Relaxed point defects in CaIn2Se4 (Fddd)

Each is one defect in a periodic cell, named by the atoms that it adds and removes. Nearby atoms may have rearranged, and its site needn't be the most stable one. Unless it was free, the lattice is the bulk crystal's, which may come from another functional.

Ca in place of one Se atom (Ca9In16Se31, charge -1, atomic moments summing to 0.6 μB), loosely relaxed in r2SCAN+rVV10:
56
Lattice="10.5994 0 6.7367 -10.5994 0 6.7367 0 -10.7819 6.7367" pbc="T T T"
Se -0.04 -2.026 3.701
In -0.053 -6.405 4.863
Ca -2.636 -2.797 5.046
Ca 2.532 -2.81 5.093
Se 5.271 -1.979 6.418
Se -5.254 -2.02 6.51
Se -0.059 -3.579 6.566
Se -3.351 -5.492 6.694
Se 3.366 -5.45 6.688
Se 2.021 -0.274 6.846
Se -2.056 -0.221 6.932
Se -0.045 -7.627 7.521
In -5.29 -4.244 7.94
Ca -3 -8.306 7.97
Ca 2.926 -8.223 7.996
In -0.009 -1.31 8.003
In -5.109 -0.235 8.323
In 5.323 -5.111 8.412
In -0.012 -5.168 8.511
In 0.036 -10.602 8.667
In 5.295 -1.118 8.818
Se 5.342 -7.358 9.757
Se -5.329 -7.319 9.811
Se 3.318 -10.733 9.865
Se -3.244 -10.693 9.964
Se 8.52 -5.382 9.976
Se -8.557 -5.381 10.075
Se 1.931 -5.551 10.241
Se 5.251 -3.346 10.246
Se -1.905 -5.472 10.315
Se -5.265 -3.365 10.326
Ca -0.025 -7.803 10.446
Se 0.046 -2.011 10.448
In -5.227 -9.553 11.202
In 5.135 -10.555 11.715
In -5.222 -5.602 11.706
Ca -2.651 -2.524 11.849
In -0.038 -10.348 11.946
Ca 2.731 -2.466 11.866
In 0.048 -5.255 12.143
In 5.177 -6.51 12.157
Se 8.582 -10.763 13.343
Se -8.541 -10.708 13.341
Se 0.04 -7.471 13.406
Se -3.317 -5.293 13.448
Se 4.964 -8.774 13.528
Se 3.28 -5.309 13.455
Se 0.053 -3.123 13.461
Se -5.019 -8.785 13.618
Ca -2.407 -8.023 15.116
Ca 2.479 -7.991 15.161
In 0.003 -4.233 15.775
Se 0.022 -8.682 16.717
Se 3.363 -10.726 16.819
Se -3.361 -10.714 16.941
In 0.014 -10.464 18.516

Ca in place of one In atom (Ca9In15Se32, charge -1), relaxed in r2SCAN+rVV10:
56
Lattice="10.5994 0 6.7367 -10.5994 0 6.7367 0 -10.7819 6.7367" pbc="T T T"
In -0.015 -0.129 1.683
Se -0.033 -1.879 3.574
In -0.006 -6.458 4.498
Ca 2.595 -2.664 5.149
Ca -2.669 -2.626 5.14
Se -0.043 -3.439 6.534
Se 5.35 -2 6.503
Se -5.357 -1.998 6.571
Se 8.628 0 6.695
Se -3.328 -5.389 6.761
Se 3.348 -5.393 6.762
Se -0.034 -7.332 6.86
Se 2.111 -0.204 6.897
Se -2.101 -0.146 6.911
In -5.333 -4.239 7.956
In -0.006 -1.196 7.957
Ca -2.679 -8.059 8.39
Ca 2.615 -8.068 8.383
In -0.011 -5.183 8.39
In 5.33 -5.153 8.446
In -5.265 -0.249 8.428
In 5.295 -1.15 8.912
Se -0.036 -8.648 9.67
Se 5.36 -7.379 9.846
Se -5.356 -7.373 9.914
Se 8.594 -5.306 10.038
Se -3.296 -10.751 10.11
Se 3.325 -10.766 10.111
Se -1.956 -5.381 10.123
Se 1.954 -5.397 10.087
Se -8.595 -5.287 10.085
Se 5.325 -3.398 10.3
Se -5.323 -3.402 10.369
Se 0.031 -1.973 10.384
In -5.282 -9.593 11.336
In 5.264 -10.551 11.843
In 0.008 -5.717 11.83
In -5.306 -5.63 11.769
Ca -2.62 -2.688 11.774
Ca 2.683 -2.704 11.774
Ca 0.018 -9.943 12.08
In 5.302 -6.564 12.258
Se 0.032 -3.422 13.191
Se -3.329 -5.4 13.446
Se 3.3 -5.411 13.444
Se -8.63 -10.774 13.473
Se 0.038 -7.495 13.616
Se 5.264 -8.793 13.68
Se -5.26 -8.801 13.756
Ca 2.598 -8.163 15.092
Ca -2.528 -8.137 15.078
In 0.004 -4.15 15.62
Se 0.029 -8.76 16.646
Se -3.358 -10.78 16.919
Se 3.335 -10.778 16.913
In 0.011 -10.505 18.499

In in place of one Se atom (Ca8In17Se31, charge +1), loosely relaxed in r2SCAN+rVV10:
56
Lattice="10.5994 0 6.7367 -10.5994 0 6.7367 0 -10.7819 6.7367" pbc="T T T"
Se -0.021 -1.842 3.582
In 0.001 -6.519 4.503
Ca -2.614 -2.685 5.042
Ca 2.55 -2.693 5.059
Se -5.193 -1.939 6.527
Se 5.2 -1.921 6.46
Se -0.031 -3.533 6.611
Se -3.335 -5.409 6.717
Se 3.357 -5.386 6.71
Se -8.622 -0.05 6.706
Se 8.625 -0.055 6.691
Se -0.032 -7.512 6.848
Se -1.994 -0.055 6.902
Se 1.995 -0.076 6.867
In -5.303 -4.188 7.907
Ca -2.935 -8.212 8.033
Ca 2.866 -8.169 7.968
In -0.001 -1.279 7.986
In -0.019 -5.379 8.363
In 5.35 -5.105 8.379
In -5.221 -0.203 8.385
In 0.002 -10.765 8.472
In 5.294 -1.127 8.885
Se -5.363 -7.318 9.839
Se 5.369 -7.328 9.772
Se -3.243 -10.704 9.996
Se 3.278 -10.698 9.951
In 0.011 -8.438 10.079
Se -1.821 -6.199 10.145
Se 1.812 -6.226 10.12
Se -8.601 -5.296 10.118
Se 8.604 -5.308 10.088
Se -5.255 -3.359 10.318
Se 5.261 -3.374 10.253
Se 0.028 -2.157 10.372
In -5.195 -9.536 11.238
In -5.283 -5.586 11.71
In 5.144 -10.496 11.752
Ca -2.722 -2.537 11.944
Ca 2.775 -2.511 11.93
In -0.002 -5.677 12.048
In 5.23 -6.454 12.164
In -0.002 -9.52 12.573
Se 0.017 -3.374 13.212
Se -3.306 -5.285 13.378
Se 3.276 -5.252 13.375
Se 5.061 -8.713 13.55
Se -5.078 -8.773 13.659
Se 0.031 -7.257 14.022
Ca -2.551 -8.122 15.288
Ca 2.618 -8.139 15.258
In 0.003 -4.093 15.678
Se 0.031 -8.853 16.695
Se -3.374 -10.723 16.939
Se 3.361 -10.74 16.916
In 0.003 -10.645 18.482

In in place of one Se atom (Ca8In17Se31, charge +3), relaxed in r2SCAN+rVV10:
56
Lattice="10.5994 0 6.7367 -10.5994 0 6.7367 0 -10.7819 6.7367" pbc="T T T"
In -0.834 -0.192 2.112
Se -3.29 -0.171 3.438
Se -0.016 -2.039 3.576
In 0.108 -6.56 4.586
Ca -2.567 -2.804 5.051
Ca 2.622 -2.669 5.09
In -7.701 -0.001 6.126
Se 5.33 -1.962 6.441
Se 0.021 -3.38 6.558
Se -5.67 -1.912 6.555
Se -3.379 -5.197 6.741
Se 3.347 -5.348 6.79
Se 0.04 -7.398 7
In 0.014 -1.136 7.948
In -5.496 -4.251 7.96
Ca -2.666 -7.718 8.326
In 5.375 -5.201 8.41
In 0.022 -5.132 8.375
In -5.237 -0.299 8.53
Ca 2.614 -7.941 8.712
In 5.335 -1.311 8.888
Se 5.401 -7.43 9.805
Se -5.277 -7.19 9.82
Se -0.109 -8.75 9.904
Se 3.295 -10.715 10.068
Se 1.89 -5.547 10.147
Se 8.664 -5.452 10.123
Se -8.555 -5.333 10.112
Se -1.972 -5.276 10.064
Se 5.366 -3.489 10.305
Se -5.338 -3.322 10.323
Se 0.114 -1.994 10.355
In -5.167 -9.404 11.058
Ca 2.654 -3.202 11.542
In 5.275 -10.485 11.817
In -5.331 -5.53 11.786
Ca -2.596 -2.694 11.752
In -0.138 -5.622 11.865
In 5.376 -6.575 12.218
In -0.043 -9.566 12.344
Se 0.072 -3.362 13.223
Se 8.69 -10.728 13.318
Se 1.993 -10.751 13.444
Se -3.308 -5.482 13.414
Se 3.285 -5.513 13.374
Se -2.04 -10.751 13.548
Se -5.781 -8.984 13.566
Se 5.385 -8.768 13.688
Se 0.023 -7.339 13.734
Ca 2.669 -8.046 15.079
Ca -2.418 -8.107 15.353
In 0.023 -4.267 15.608
Se 0.192 -8.844 16.741
Se 3.397 -10.724 16.77
Se -3.292 -10.747 16.889
In 0.202 -10.622 18.592

In in place of one Se atom (Ca8In17Se31, charge +5), loosely relaxed in r2SCAN+rVV10:
56
Lattice="10.5994 0 6.7367 -10.5994 0 6.7367 0 -10.7819 6.7367" pbc="T T T"
In -0.054 -0.193 1.72
Se -3.272 -0.013 3.331
In -0.093 -1.22 4.448
In -0.033 -6.447 4.611
Ca -2.945 -3.088 5.107
Ca 2.732 -3.033 5.601
Se 1.916 -0.127 6.266
Se -5.255 -1.987 6.444
Se -0.139 -3.323 6.463
Se 5.413 -2.129 6.598
Se -3.405 -5.572 6.695
Se 3.342 -5.567 6.733
Se -0.14 -7.304 6.99
In -5.343 -4.24 7.778
In 0.021 -1.073 7.947
Ca 2.562 -7.975 8.248
Ca -2.806 -8.186 8.324
In -4.907 -0.279 8.258
In -0.18 -5.108 8.394
In 5.255 -5.231 8.505
In 5.314 -1.214 8.969
Se 0.043 -8.705 9.866
Se 5.172 -7.496 9.854
Se -5.292 -7.328 9.874
Se 1.843 -5.272 10.015
Se 8.66 -5.22 10.026
Se -6.771 -1.488 10.015
Se -2.119 -5.195 10.137
Se -8.608 -5.172 10.247
Se -5.142 -3.317 10.227
Se 5.184 -3.478 10.311
Se 0.075 -1.825 10.361
In -5.279 -9.615 11.273
Ca 2.692 -2.619 11.723
In -0.075 -5.383 11.751
In 5.343 -10.758 11.874
In -5.219 -5.788 11.861
Ca -2.529 -2.535 11.855
In 5.129 -6.71 12.27
In 0.056 -9.135 12.372
Se -1.849 -10.766 13.201
Se 0.075 -3.189 13.252
Se 8.66 -10.689 13.444
Se -3.35 -5.358 13.547
Se 3.218 -5.388 13.453
Se -8.585 -10.725 13.643
Se 5.054 -8.945 13.638
Se -5.26 -8.838 13.724
Se -0.041 -7.037 13.775
Ca -2.677 -7.891 15.295
Ca 2.678 -7.858 15.343
In 0.122 -4.565 15.35
Se 0.052 -8.675 16.658
Se 3.311 -10.745 16.801
Se -3.26 -10.684 16.924
In 0.121 -10.391 18.558

In in place of one Se atom (Ca8In17Se31, charge -1), relaxed in r2SCAN+rVV10:
56
Lattice="10.5994 0 6.7367 -10.5994 0 6.7367 0 -10.7819 6.7367" pbc="T T T"
In 0.407 -0.318 1.528
Se -3.29 -0.014 3.381
Se -0.027 -1.98 3.563
In -0.013 -6.714 4.499
Ca -2.628 -2.684 5.014
Ca 2.546 -2.706 5.053
Se -0.025 -3.53 6.47
Se 5.211 -1.968 6.482
Se -5.601 -1.83 6.554
Se -2.008 -0.103 6.741
Se 1.977 -0.077 6.738
Se 3.362 -5.382 6.799
Se -3.324 -5.199 6.76
Se 8.595 -0.137 6.781
Se -0.038 -7.482 6.957
In -5.384 -4.088 7.909
In -0.02 -1.297 7.881
Ca -2.625 -8.353 8.427
In -0.077 -5.225 8.369
In 5.376 -5.107 8.426
In -5.296 -0.101 8.427
Ca 2.739 -7.916 8.798
In 5.304 -1.129 8.891
Se -0.024 -8.841 9.895
Se -5.319 -7.378 9.915
Se 5.439 -7.305 9.901
Se 3.355 -10.649 10.143
Se -8.601 -5.463 10.135
Se -2.019 -5.497 10.069
Se 1.919 -5.393 10.084
Se 8.632 -5.42 10.068
Se -3.319 -0.013 10.117
Se 3.323 -0.002 10.174
Se 5.338 -3.378 10.297
Se -0.073 -2.154 10.26
Se -5.374 -3.379 10.363
In -5.24 -9.585 11.354
Ca 2.608 -2.888 11.601
In 5.352 -10.518 11.838
In -0.088 -5.714 11.78
In -5.326 -5.619 11.762
Ca -2.667 -2.605 11.891
In -0.022 -9.679 12.269
In 5.363 -6.5 12.324
In -8.365 -9.79 13.106
Se 0.052 -3.462 13.207
Se 3.299 -5.388 13.438
Se -3.311 -5.307 13.41
Se 5.297 -8.759 13.684
Se -4.994 -8.694 13.748
Se 0.052 -7.421 13.653
Ca 2.622 -8.107 15.215
Ca -2.485 -8.043 15.178
In 0.04 -4.199 15.672
Se -0.043 -8.896 16.534
In -0.007 -10.722 18.485

In in place of one Se atom (Ca8In17Se31, charge -3), relaxed in r2SCAN+rVV10:
56
Lattice="10.5994 0 6.7367 -10.5994 0 6.7367 0 -10.7819 6.7367" pbc="T T T"
In 0.579 -0.374 1.496
Se -3.359 -0.032 3.451
Se 0.06 -1.991 3.599
In -0.007 -6.664 4.524
Ca -2.586 -2.636 4.953
Ca 2.604 -2.733 5.105
Se -0.002 -3.534 6.478
Se 5.283 -1.948 6.477
Se -5.839 -1.681 6.578
Se 1.915 -0.078 6.647
Se -2.041 -0.115 6.714
Se 8.723 -0.139 6.747
Se 3.381 -5.372 6.815
Se -3.349 -4.943 6.825
Se -0.085 -7.466 6.951
In -5.495 -3.928 7.922
In -0.037 -1.279 7.872
In -0.15 -5.245 8.368
Ca -2.651 -8.496 8.507
In 5.408 -5.124 8.45
Ca 2.857 -7.896 8.782
In 5.324 -1.153 8.901
Se 3.054 -0.37 9.696
Se 0.015 -8.862 9.783
Se -5.382 -7.514 9.934
Se 5.504 -7.266 9.994
Se -2.045 -5.576 10.112
Se -8.593 -5.475 10.109
Se 1.894 -5.394 10.064
Se 8.653 -5.367 10.052
Se -3.316 -0.028 10.108
Se 3.393 -10.596 10.215
Se -0.2 -2.176 10.235
Se 5.354 -3.407 10.339
Se -5.379 -3.432 10.424
In -5.626 -9.8 11.526
Ca 2.552 -2.815 11.451
In -5.319 -5.748 11.756
In -0.078 -5.746 11.789
In 5.412 -10.469 11.87
Ca -2.683 -2.584 11.899
In -0.067 -9.735 12.145
In 5.391 -6.342 12.377
In -8.129 -9.849 13.117
Se 0.046 -3.479 13.174
Se -3.306 -5.284 13.408
Se 3.259 -5.339 13.478
Se 0.068 -7.49 13.622
Se 5.35 -8.689 13.693
Se -4.913 -8.488 13.911
In -5.302 -10.72 15.159
Ca 2.642 -8.231 15.209
Ca -2.45 -7.978 15.225
In 0.08 -4.175 15.652
Se -0.014 -8.88 16.58
In 0.178 -10.755 18.483

In in place of one Se atom (Ca8In17Se31, charge +2, atomic moments summing to 0.6 μB), loosely relaxed in r2SCAN+rVV10:
56
Lattice="10.5994 0 6.7367 -10.5994 0 6.7367 0 -10.7819 6.7367" pbc="T T T"
In -0.002 -0.146 1.729
Se -0.021 -1.871 3.631
In 0.004 -6.566 4.537
Ca -2.658 -2.715 5.046
Ca 2.598 -2.724 5.06
Se -5.199 -1.936 6.537
Se 5.208 -1.908 6.468
Se -0.029 -3.533 6.584
Se -3.348 -5.409 6.71
Se 3.368 -5.381 6.707
Se -8.635 -0.01 6.739
Se 8.637 -0.018 6.716
Se 1.999 -0.097 6.818
Se -0.028 -7.528 6.943
Se -1.992 -0.081 6.853
In -5.308 -4.187 7.915
Ca -3.005 -8.175 8.034
Ca 2.939 -8.124 7.986
In 0.003 -1.295 7.978
In -0.017 -5.327 8.366
In 5.356 -5.099 8.384
In -5.223 -0.2 8.39
In 5.291 -1.128 8.897
Se -5.365 -7.312 9.844
Se 5.367 -7.324 9.776
Se 3.276 -10.698 9.949
Se -3.241 -10.699 9.989
In -0.001 -8.317 10.014
Se 1.824 -6.158 10.123
Se -1.837 -6.138 10.143
Se -8.605 -5.336 10.134
Se 8.612 -5.346 10.109
Se -5.249 -3.358 10.325
Se 5.256 -3.374 10.261
Se 0.032 -2.146 10.378
In -5.193 -9.531 11.232
In 5.144 -10.493 11.744
In -5.263 -5.586 11.717
Ca 2.788 -2.506 11.944
In -0.004 -5.615 12.033
Ca -2.736 -2.528 11.953
In 5.207 -6.449 12.165
In 0 -9.621 12.51
Se 0.015 -3.354 13.25
Se -3.292 -5.283 13.393
Se 3.262 -5.247 13.391
Se 5.034 -8.712 13.539
Se -5.053 -8.778 13.653
Se 0.03 -7.34 13.887
Ca -2.562 -8.11 15.278
Ca 2.628 -8.126 15.253
In 0.004 -4.132 15.703
Se 0.032 -8.854 16.678
Se -3.368 -10.712 16.937
Se 3.353 -10.731 16.917
In 0.005 -10.633 18.477

In in place of one Se atom (Ca8In17Se31, charge -2, atomic moments summing to 0.6 μB), relaxed in r2SCAN+rVV10:
56
Lattice="10.5994 0 6.7367 -10.5994 0 6.7367 0 -10.7819 6.7367" pbc="T T T"
In 0.527 -0.31 1.538
Se 0.056 -1.982 3.565
In 0.006 -6.684 4.521
Ca -2.574 -2.647 4.945
Ca 2.598 -2.729 5.088
Se 0.002 -3.54 6.462
Se 5.276 -1.945 6.473
Se -5.853 -1.678 6.581
Se -2.036 -0.119 6.729
Se 1.932 -0.083 6.676
Se 3.381 -5.366 6.808
Se -3.356 -4.975 6.797
Se 8.72 -0.154 6.799
Se -0.046 -7.49 6.951
In -5.49 -3.949 7.897
In -0.036 -1.3 7.865
In -0.124 -5.253 8.352
In 5.403 -5.114 8.442
Ca -2.644 -8.463 8.525
Ca 2.825 -7.919 8.729
In 5.333 -1.146 8.891
Se 0.005 -8.846 9.843
Se 3.135 -0.252 9.823
Se -5.395 -7.506 9.974
Se 5.481 -7.271 9.965
Se 1.904 -5.416 10.049
Se -2.035 -5.553 10.086
Se -8.59 -5.474 10.115
Se 8.664 -5.38 10.064
Se -3.306 -0.019 10.137
Se -3.4 -10.78 10.24
Se 3.386 -10.594 10.203
Se -0.17 -2.184 10.231
Se 5.361 -3.389 10.321
Se -5.377 -3.404 10.393
In -5.599 -9.736 11.525
Ca 2.56 -2.855 11.451
In -5.326 -5.693 11.749
In -0.074 -5.735 11.775
In 5.392 -10.466 11.872
Ca -2.676 -2.609 11.895
In -0.06 -9.714 12.206
In 5.391 -6.376 12.356
In -8.173 -9.993 13.079
Se 0.053 -3.474 13.174
Se -3.308 -5.292 13.4
Se 3.267 -5.346 13.437
Se 0.065 -7.46 13.632
Se 5.356 -8.689 13.696
Se -4.923 -8.551 13.881
In -5.284 -10.762 15.188
Ca 2.635 -8.189 15.194
Ca -2.454 -7.983 15.22
In 0.082 -4.188 15.646
Se -0.016 -8.888 16.568
In 0.106 -10.758 18.462

In in place of one Ca atom (Ca7In17Se32, charge +1), loosely relaxed in r2SCAN+rVV10:
56
Lattice="10.5994 0 6.7367 -10.5994 0 6.7367 0 -10.7819 6.7367" pbc="T T T"
In 0.026 -0.134 1.69
Se 3.316 -0.057 3.279
Se 0 -1.883 3.531
In 0.041 -6.458 4.566
Ca -2.564 -2.518 4.937
Ca 2.577 -2.719 5.003
Se 5.247 -2.066 6.441
Se -0.053 -3.348 6.538
Se -5.149 -2.167 6.572
Se 3.384 -5.451 6.703
Se -3.229 -5.913 6.949
Se 0.059 -7.305 6.955
In -0.013 -1.093 7.903
In -5.201 -4.43 7.97
In -2.957 -8.438 8.269
Ca 2.671 -8.027 8.306
In 5.323 -5.167 8.427
In -0.022 -5.109 8.393
In -5.263 -0.344 8.369
In 5.2 -1.227 8.839
Se -0.334 -8.668 9.771
Se 5.349 -7.423 9.81
Se -5.233 -7.445 9.897
Se -3.389 -10.754 9.965
Se -8.58 -5.313 10.058
Se 1.982 -5.333 10.066
Se -1.942 -5.237 10.147
Se 3.257 -0.054 10.106
Se -3.335 -0.044 10.114
Se 8.617 -5.285 10.152
Se -5.3 -3.482 10.33
Se 5.376 -3.422 10.283
Se 0.035 -1.871 10.349
In -5.369 -9.66 11.304
In 5.253 -10.656 11.737
Ca -2.628 -2.717 11.659
In -5.208 -5.677 11.771
In 0.031 -5.511 11.797
Ca 2.747 -2.73 11.751
In -0.098 -9.493 12.215
In 5.314 -6.72 12.247
Se 0.057 -3.289 13.225
Se 1.927 -10.683 13.363
Se 3.38 -5.46 13.419
Se -8.625 -10.678 13.472
Se -2.031 -10.706 13.46
Se 8.631 -10.618 13.462
Se -3.286 -5.412 13.487
Se 0.029 -7.277 13.633
Se 5.175 -8.958 13.655
Se -5.268 -8.884 13.717
Ca 2.596 -8.056 15.107
Ca -2.586 -8.04 15.114
In -0.007 -4.149 15.624
Se 0.007 -8.694 16.621
In 0.042 -10.425 18.473

In in place of one Ca atom (Ca31In65Se128, charge -1), relaxed in r2SCAN+rVV10:
224
Lattice="10.5994 10.7819 13.4734 10.5994 10.7819 -13.4734 -10.5994 10.7819 13.4734" pbc="T T T"
Se 10.436 12.773 -10.334
Ca 7.951 8.089 -8.428
In 10.554 11.957 -7.94
Se 8.588 10.78 -6.691
Se 10.627 14.205 -6.551
Se 5.327 12.766 -6.479
In 5.303 6.567 -5.537
In 5.314 10.538 -5.064
Ca 8.017 13.479 -5.053
Ca 13.249 13.477 -5.081
In 5.312 16.418 -5.039
In 10.596 17.348 -4.569
Se 10.638 12.768 -3.563
Se 5.332 14.193 -3.625
Se 3.33 10.803 -3.391
Se 8.61 16.16 -3.379
Se 12.592 16.185 -3.354
Se 7.27 10.786 -3.347
Se 5.33 18.155 -3.175
Se 5.277 7.397 -3.132
Se 15.873 18.156 -3.107
In 10.604 15.001 -2.161
Ca 2.595 8.088 -1.672
Ca 7.938 8.077 -1.671
In 5.288 11.04 -1.673
In 10.61 11.028 -1.701
Ca 2.705 18.867 -1.669
Ca 7.948 18.87 -1.677
Ca 13.187 18.868 -1.692
In 5.3 15.015 -1.209
Se 5.277 8.821 -0.27
Se 15.863 19.576 -0.255
Se 10.575 18.14 -0.196
Se 5.343 19.592 -0.187
Se 3.326 5.512 -0.022
Se 1.987 10.762 -0.009
Se 8.633 10.779 -0.019
Se 3.312 16.192 -0.01
Se 7.292 16.163 0.023
Se 13.929 16.161 0.014
Se 1.973 21.444 -0.021
Se 19.237 21.533 -0.012
Se 8.627 21.558 0.018
Se -0.161 3.399 0.229
Se 5.262 12.779 0.187
Se 0.037 14.175 0.187
Se 10.569 14.182 0.256
In -0.005 9.59 1.206
In 5.304 17.363 1.207
In 10.614 20.378 1.2
In 2.65 2.696 1.685
In 0.026 5.594 1.662
In 5.272 5.596 1.706
Ca 2.65 13.478 1.684
Ca 7.877 13.477 1.683
Ca 13.249 13.478 1.684
In 10.591 16.406 1.671
In 15.907 16.406 1.697
In 0.025 21.36 1.705
In 5.274 21.361 1.662
In 5.304 9.592 2.161
In -0.005 17.363 2.161
In 15.884 20.379 2.168
Se 10.568 12.773 3.112
Se 0.037 12.779 3.18
Se 5.263 14.176 3.18
Se 10.65 23.552 3.186
Se 7.292 10.792 3.345
Se -1.993 16.163 3.345
Se 17.87 21.559 3.35
Se -1.962 5.42 3.379
Se 1.973 5.511 3.39
Se 3.312 10.764 3.377
Se 1.987 16.191 3.378
Se 8.633 16.174 3.386
Se 12.569 16.162 3.354
Se 3.326 21.444 3.389
Se 7.26 21.534 3.381
Se 13.896 21.547 3.389
Se 5.342 7.364 3.556
Se 0.022 8.82 3.637
Se 5.278 18.135 3.637
Se 15.922 18.14 3.564
Se -0.043 19.591 3.555
Se 10.635 19.577 3.623
In 5.299 11.94 4.576
In -0.001 15.014 4.576
In 15.891 22.725 4.579
Ca -2.639 8.077 5.038
Ca 2.704 8.088 5.04
Ca 7.948 8.084 5.045
In 0.011 11.04 5.041
In 5.29 15.916 5.041
Ca 2.594 18.867 5.038
Ca 7.938 18.874 5.039
In 10.608 21.804 5.038
In 0.013 5.177 5.063
In 10.61 15.926 5.07
Ca 13.311 18.869 5.06
In 5.285 21.779 5.063
In 10.605 11.952 5.528
In 5.345 25.78 5.533
Se 0.022 7.397 6.5
Se 5.331 8.8 6.544
Se -0.031 18.155 6.543
Se 10.625 18.157 6.476
Se 5.276 19.559 6.499
Se 15.929 19.587 6.538
Se -3.33 5.398 6.72
Se 3.332 5.392 6.707
Se -1.971 10.785 6.715
Se 8.609 10.794 6.747
Se -3.311 16.161 6.747
Se 7.27 16.167 6.718
Se 13.907 16.185 6.722
Se 1.967 21.563 6.708
Se 8.629 21.556 6.717
Se 1.969 10.802 6.758
Se 3.33 16.152 6.756
Se 12.566 21.57 6.756
Se 13.932 26.948 6.755
Se 7.311 26.956 6.783
Se -5.338 12.768 6.931
Se 10.637 14.185 6.931
Se 5.271 23.532 6.922
Se 5.333 12.761 6.993
Se -0.033 14.193 6.993
Se 10.572 24.97 6.993
In 5.302 6.566 7.945
In -0.003 20.389 7.945
In -0.015 10.537 8.432
In 5.314 10.537 8.407
Ca -2.717 13.478 8.421
Ca 2.649 13.477 8.421
Ca 8.017 13.474 8.424
Ca 13.249 13.477 8.449
In -0.013 16.417 8.406
In 5.312 16.416 8.433
In 10.585 21.318 8.434
Ca 7.882 24.256 8.417
Ca 13.249 24.26 8.42
In 10.585 27.198 8.408
In -5.297 9.607 8.896
In 10.597 17.347 8.896
In 5.303 20.388 8.904
Se -0.028 12.765 9.847
Se 5.326 14.189 9.847
Se 10.566 23.542 9.848
Se 10.628 12.748 9.918
Se -5.328 14.206 9.918
Se 5.261 24.968 9.91
Se -7.267 10.781 10.134
Se -3.289 10.78 10.059
Se 3.333 10.788 10.085
Se 7.27 10.774 10.125
Se -1.97 16.179 10.122
Se 1.967 16.167 10.085
Se 8.589 16.173 10.058
Se 12.567 16.172 10.134
Se 3.308 21.551 10.119
Se 7.29 21.575 10.094
Se 8.628 26.949 10.123
Se 12.568 26.934 10.083
Se -0.031 8.804 10.303
Se 5.329 18.15 10.303
Se 10.568 19.581 10.298
Se 0.025 19.58 10.366
In -5.255 11.958 11.307
In 10.554 14.997 11.307
In 5.295 22.734 11.312
In 5.29 11.021 11.804
In 10.614 10.997 11.779
In 0.008 15.933 11.803
In -5.314 15.959 11.778
Ca 2.711 18.869 11.784
Ca 7.95 18.865 11.796
In 5.289 26.708 11.771
In 10.609 26.697 11.8
Ca 7.96 29.656 11.802
In 0.008 11.943 12.262
In 5.292 15.013 12.261
In 10.599 22.722 12.265
Se 0.035 18.16 13.218
Se 10.62 28.917 13.204
Se 10.556 18.144 13.285
Se 5.323 19.596 13.277
Se 2.002 10.764 13.452
Se -3.339 16.203 13.463
Se 3.297 16.19 13.451
Se 7.272 16.178 13.492
Se 1.971 21.576 13.489
Se 8.607 21.573 13.496
Se 7.266 26.956 13.455
Se -5.138 12.773 13.702
Se 5.249 12.77 13.655
Se 0.051 14.185 13.655
Se 5.331 23.554 13.729
In 5.285 17.357 14.674
In 5.31 21.33 15.144
Ca -2.545 13.477 15.158
Ca 2.65 13.478 15.157
Ca 7.844 13.477 15.155
In -0.009 21.33 15.17
Ca 8.021 24.259 15.159
In 0.015 17.358 15.641
Se -5.139 14.183 16.611
Se 5.33 24.964 16.585
Se 5.25 14.185 16.659
Se -1.973 16.179 16.822
Se 3.329 21.575 16.824
Se 2.002 16.19 16.864
Se 7.267 21.561 16.861
Se -0.024 19.597 17.038
Se 5.264 18.16 17.096
In 0.007 15.012 18.053
In 5.292 15.933 18.511
Ca 2.588 18.868 18.532
In 5.288 21.809 18.542
In 5.294 25.783 19.002
Se 5.274 19.579 19.948
Se -0.03 18.151 20.012
Se 1.993 21.551 20.196
In -0.003 20.389 21.411
Se 0.024 19.559 23.816
